Relaxed structures from a DFT study of P substituting for Al at the (101)[010] symmetric tilt grain boundary in θ-CuAl2

They can include metastable forms and reference structures, such as a clean host or a free molecule. Learned potentials proposed many of the starting structures, and made any amorphous part.

A bicrystal and its third vector (Al111Cu56P), relaxed in r2SCAN:
168
Lattice="9.0021 -3.8423 -0.0074 6.0014 7.6847 0.0028 -0.0132 0.0201 26.5117" pbc="T T T"
Cu 6.039 -1.503 -0.005
Al 4.075 0.084 -0.002
Al 10.076 0.087 0.001
Al 0.986 0.965 0
Cu 3.034 2.336 0.006
Al 7.071 3.924 0
Al 4.002 4.797 0.002
Cu 6.038 6.182 0.003
Al 8.061 -1.406 1.565
Al 5.066 2.439 1.564
Al 11.063 2.436 1.554
Al 8.06 6.276 1.563
Cu 8.964 -3.806 1.949
Cu 11.967 0.043 1.949
Cu 5.964 0.042 1.956
Cu 8.966 3.879 1.956
Al 2.094 1.573 2.356
Al 8.092 1.573 2.355
Al 5.092 5.416 2.365
Al 11.097 5.415 2.359
Al 3.969 0.058 3.494
Al 9.963 0.07 3.485
Al 6.964 3.907 3.498
Al 12.966 3.91 3.49
Cu 9.002 -2.27 3.804
Cu 5.999 1.575 3.813
Cu 11.998 1.577 3.802
Cu 8.996 5.411 3.805
Al 6.957 -0.771 4.164
Al 3.967 3.077 4.159
Al 9.955 3.064 4.161
Al 6.959 6.908 4.166
Al 2.067 1.563 5.311
Al 8.03 1.577 5.371
Al 5.035 5.419 5.366
Al 11.038 5.423 5.352
Cu 2.997 -0.785 5.686
Cu 8.99 -0.762 5.681
Cu 5.992 3.069 5.692
Cu 11.993 3.076 5.687
Al 8.034 -3.113 6.015
Al 5.038 0.73 6.033
Al 11.036 0.741 6.032
Al 8.033 4.567 6.036
Al 6.948 -0.736 7.239
Al 3.943 3.065 7.233
Al 9.949 3.075 7.23
Al 6.968 6.91 7.223
Cu 3.013 0.741 7.557
Cu 8.996 0.738 7.584
Cu 5.989 4.561 7.572
Cu 11.98 4.6 7.556
Al 10.016 -1.606 7.75
Al 3.967 -1.6 7.9
Al 6.941 2.227 7.917
Al 12.958 2.209 7.864
Al 7.952 -3.195 9.021
Al 4.993 0.757 9.138
Al 11.062 0.814 9.102
Al 8.039 4.58 9.089
Cu 6.018 6.089 9.45
Cu 6.018 -1.582 9.463
Cu 8.995 2.237 9.485
Cu 2.922 2.263 9.504
Al 2.104 -0.176 9.737
Al 8.034 -0.055 9.814
Al 5.022 3.768 9.766
Al 11.014 3.777 9.767
P 9.65 -1.837 10.156
Al 3.95 -1.589 10.94
Al 6.897 2.277 10.932
Al 12.938 2.308 10.876
Cu 6.055 -0.039 11.332
Cu 0.051 0.053 11.295
Cu 9.013 3.832 11.318
Cu 3.1 3.873 11.322
Al 3.943 1.475 11.743
Al 9.982 1.506 11.728
Al 6.964 5.331 11.698
Al 6.845 -2.455 11.765
Al 10.829 -0.901 13.1
Cu 8.877 -2.336 13.327
Al 4.916 -0.847 13.293
Al 7.926 -0.05 13.278
Al 1.897 -0.022 13.33
Cu 5.955 1.545 13.287
Cu 11.977 1.566 13.259
Al 7.981 2.935 13.286
Al 14.015 2.939 13.253
Al 4.921 3.808 13.307
Al 10.879 3.8 13.298
Cu 8.934 5.395 13.29
Al 6.878 -2.422 14.85
Al 3.914 1.445 14.826
Al 9.923 1.454 14.818
Al 6.911 5.281 14.837
Cu 2.983 3.808 15.15
Cu 6.032 -0.008 15.223
Cu 9.011 3.85 15.23
Cu 6.003 7.665 15.257
Al 9.915 -1.545 15.574
Al 12.89 2.279 15.61
Al 3.899 -1.541 15.651
Al 6.891 2.301 15.651
Al 8.037 -0.053 16.748
Al 4.999 3.803 16.743
Al 2.016 -0.038 16.757
Al 11.027 3.8 16.755
Cu 5.992 -1.544 17.078
Cu 2.983 2.3 17.053
Cu 8.99 2.295 17.066
Cu 5.979 6.128 17.083
Al 8.025 -3.041 17.44
Al 5.019 0.805 17.43
Al 11.027 0.794 17.398
Al 8.024 4.643 17.447
Al 3.948 -1.545 18.625
Al 9.953 -1.546 18.61
Al 6.946 2.287 18.626
Al 12.937 2.282 18.618
Cu 2.976 0.798 18.949
Cu 8.989 0.793 18.945
Cu 5.977 4.633 18.956
Cu 11.981 4.631 18.953
Al 6.942 -0.707 19.294
Al 3.939 3.131 19.286
Al 9.939 3.131 19.294
Al 6.939 6.972 19.303
Al 8.014 -3.059 20.476
Al 5.013 0.786 20.481
Al 11.022 0.78 20.475
Al 8.012 4.626 20.489
Cu 2.976 -0.719 20.826
Cu 8.978 -0.72 20.819
Cu 5.973 3.121 20.827
Cu 11.975 3.12 20.824
Al 8.012 1.622 21.149
Al 2.014 1.626 21.152
Al 5.009 5.462 21.159
Al 11.015 5.467 21.155
Al 6.935 -0.726 22.34
Al 9.932 3.113 22.342
Al 6.932 6.957 22.346
Al 3.931 3.113 22.351
Cu 8.973 -2.223 22.701
Cu 5.973 1.621 22.712
Cu 11.971 1.617 22.704
Cu 8.971 5.464 22.711
Al 3.939 0.114 23.02
Al 9.94 0.11 23.016
Al 6.941 3.955 23.023
Al 12.939 3.955 23.016
Al 8.069 1.616 24.143
Al 11.07 5.458 24.147
Al 2.065 1.615 24.152
Al 5.067 5.456 24.152
Cu 8.938 -3.762 24.553
Cu 5.939 0.081 24.562
Cu 11.937 0.079 24.558
Cu 8.942 3.924 24.561
Al 8.035 -1.364 24.944
Al 11.038 2.477 24.947
Al 5.03 2.476 24.952
Al 8.035 6.321 24.952
Al 6.978 0.988 26.506
Cu 9.024 2.359 26.505
Al 13.06 3.944 26.499
Al 9.984 4.825 26.508
